Relaxed structures from a DFT study of the gas-phase reaction MoH2Cp2 + SiH3OSiOSiH3 → MoH(SiH(OSiH3)2)Cp2; second reactant: a molecular model of a twofold Si, surface modeled: silica

They can include metastable forms and fragments. Learned potentials proposed many of the starting structures.

A free molecule (10 C, 18 H, 1 Mo, 2 O and 3 Si atoms, singlet), relaxed in ωB97X-D3(BJ):
34
pbc="F F F"
Mo 0.741 -0.823 0.202
C -1.175 -2.019 0.682
H -2.199 -1.724 0.456
C -0.48 -1.75 1.891
H -0.868 -1.178 2.732
C 0.793 -2.396 1.807
H 1.552 -2.397 2.587
C 0.9 -3.058 0.541
H 1.723 -3.676 0.192
C -0.326 -2.817 -0.145
H -0.579 -3.175 -1.141
C 2.475 0.063 1.32
H 2.905 -0.42 2.196
C 1.425 1.034 1.34
H 0.913 1.423 2.218
C 1.191 1.435 -0.002
H 0.499 2.211 -0.321
C 2.086 0.705 -0.843
H 2.126 0.789 -1.927
C 2.891 -0.148 -0.035
H 3.7 -0.788 -0.379
H 0.723 -1.14 -1.453
Si -1.224 2.517 -2.917
H -0.459 2.955 -4.113
H -2.657 2.373 -3.281
H -1.101 3.571 -1.87
O -0.576 1.109 -2.396
Si -1.075 0.107 -1.163
H -1.914 -0.921 -1.846
O -2.207 1.05 -0.364
Si -2.394 1.627 1.146
H -1.255 2.493 1.556
H -3.635 2.44 1.188
H -2.52 0.528 2.142

The reactants' complex (10 C, 18 H, 1 Mo, 2 O and 3 Si atoms, singlet), relaxed in ωB97X-D3(BJ):
34
pbc="F F F"
Mo 0.462 0.047 -1.086
C -0.298 -1.97 -0.311
H -0.95 -2.052 0.554
C 1.133 -1.946 -0.272
H 1.751 -2.072 0.615
C 1.572 -1.813 -1.627
H 2.609 -1.793 -1.957
C 0.422 -1.756 -2.483
H 0.425 -1.665 -3.568
C -0.726 -1.873 -1.661
H -1.76 -1.861 -2.001
C 2.223 1.103 -1.965
H 3.058 0.563 -2.407
C 2.126 1.517 -0.598
H 2.846 1.345 0.199
C 0.903 2.233 -0.47
H 0.52 2.669 0.451
C 0.251 2.263 -1.731
H -0.704 2.74 -1.939
C 1.057 1.555 -2.668
H 0.842 1.426 -3.727
H -1.12 0.415 -1.451
H -0.317 0.307 0.391
Si -2.093 1.666 2.008
H -2.906 2.247 3.107
H -2.138 2.587 0.84
H -2.689 0.365 1.602
O -0.546 1.483 2.513
Si 0.672 0.369 2.185
O -0.062 -1.067 2.647
Si -1.342 -1.617 3.503
H -0.867 -2.586 4.524
H -2.291 -2.316 2.593
H -2.065 -0.514 4.188
